Relaxed structures: Fm-3m Co(110) on Imm2 Cu2GeTe3(010)

3 cells of Co(110) on 1 of Cu2GeTe3(010), with [1-1-2] along [100]; the film is strained by −0.2% and −3.0% in the plane and +1.8% along its normal. The learned potential PET-MAD placed the film on the substrate, for up to three pairs of terminations. DFT then relaxed up to 6 Å on each side of the interface, with the rest of the substrate held and the rest of the film rigid, and the same atoms of each slab alone.

The interface (30 Co, 4 Cu, 2 Ge and 6 Te atoms), relaxed in r2SCAN+rVV10:
42
Lattice="4.2799 0 0 0 5.8861 0 0 0 38.4" pbc="T T F"
Te 2.133 4.366 7.369
Cu 4.275 5.487 8.048
Ge 2.137 3.132 9.622
Te 4.277 1.495 9.668
Cu 0.002 0.016 11.748
Te 2.141 4.535 11.824
Te 0 1.587 13.716
Cu 2.139 2.915 13.792
Ge 0.024 0.161 15.897
Te 2.17 4.346 15.927
Te 0.378 1.697 18.197
Cu 1.9 3.876 18.421
Co 2.582 1.786 19.758
Co 4.013 3.805 19.81
Co 1.107 5.738 19.85
Co 1.859 3.765 20.932
Co 0.418 1.81 21.037
Co 3.261 5.719 20.986
Co 2.563 1.808 22.234
Co 3.992 3.771 22.247
Co 1.14 5.723 22.263
Co 0.425 1.805 23.49
Co 1.852 3.765 23.483
Co 3.279 5.729 23.483
Co 2.567 1.804 24.737
Co 3.992 3.767 24.743
Co 1.141 5.728 24.747
Co 0.427 1.804 25.986
Co 1.853 3.766 25.986
Co 3.28 5.728 25.986
Co 2.567 1.804 27.246
Co 3.993 3.766 27.246
Co 1.14 5.728 27.246
Co 0.427 1.804 28.506
Co 1.853 3.766 28.506
Co 3.28 5.728 28.506
Co 2.567 1.804 29.766
Co 3.993 3.766 29.766
Co 1.14 5.728 29.766
Co 0.427 1.804 31.026
Co 1.853 3.766 31.026
Co 3.28 5.728 31.026

The slab of Imm2 Cu2GeTe3(010) alone (4 Cu, 2 Ge and 6 Te atoms), relaxed in r2SCAN+rVV10:
12
Lattice="4.2799 0 0 0 5.8861 0 0 0 24" pbc="T T F"
Te 2.133 4.366 6.57
Cu 4.275 5.487 7.25
Ge 2.137 3.132 8.823
Te 4.277 1.495 8.869
Cu 0.002 0.016 10.949
Te 2.141 4.535 11.025
Te 4.279 1.593 12.962
Cu 2.139 2.951 13.025
Te 2.138 4.406 15.117
Ge 4.278 0.191 15.168
Cu 2.137 2.546 16.759
Te 4.277 1.434 17.421

The strained slab of Fm-3m Co(110) alone (30 Co atoms), relaxed in r2SCAN+rVV10:
30
Lattice="4.2799 0 0 0 5.8861 0 0 0 25.6" pbc="T T F"
Co 2.574 1.802 7.3
Co 4 3.765 7.3
Co 1.147 5.727 7.3
Co 0.434 1.802 8.394
Co 1.86 3.764 8.394
Co 3.287 5.726 8.394
Co 2.574 1.802 9.669
Co 4 3.764 9.669
Co 1.147 5.726 9.669
Co 0.434 1.802 10.917
Co 1.86 3.764 10.917
Co 3.287 5.726 10.917
Co 2.574 1.802 12.181
Co 4 3.764 12.181
Co 1.147 5.726 12.181
Co 0.434 1.802 13.43
Co 1.86 3.764 13.43
Co 3.287 5.726 13.43
Co 2.574 1.802 14.69
Co 4 3.764 14.69
Co 1.147 5.726 14.69
Co 0.434 1.802 15.95
Co 1.86 3.764 15.95
Co 3.287 5.726 15.95
Co 2.574 1.802 17.21
Co 4 3.764 17.21
Co 1.147 5.726 17.21
Co 0.434 1.802 18.47
Co 1.86 3.764 18.47
Co 3.287 5.726 18.47
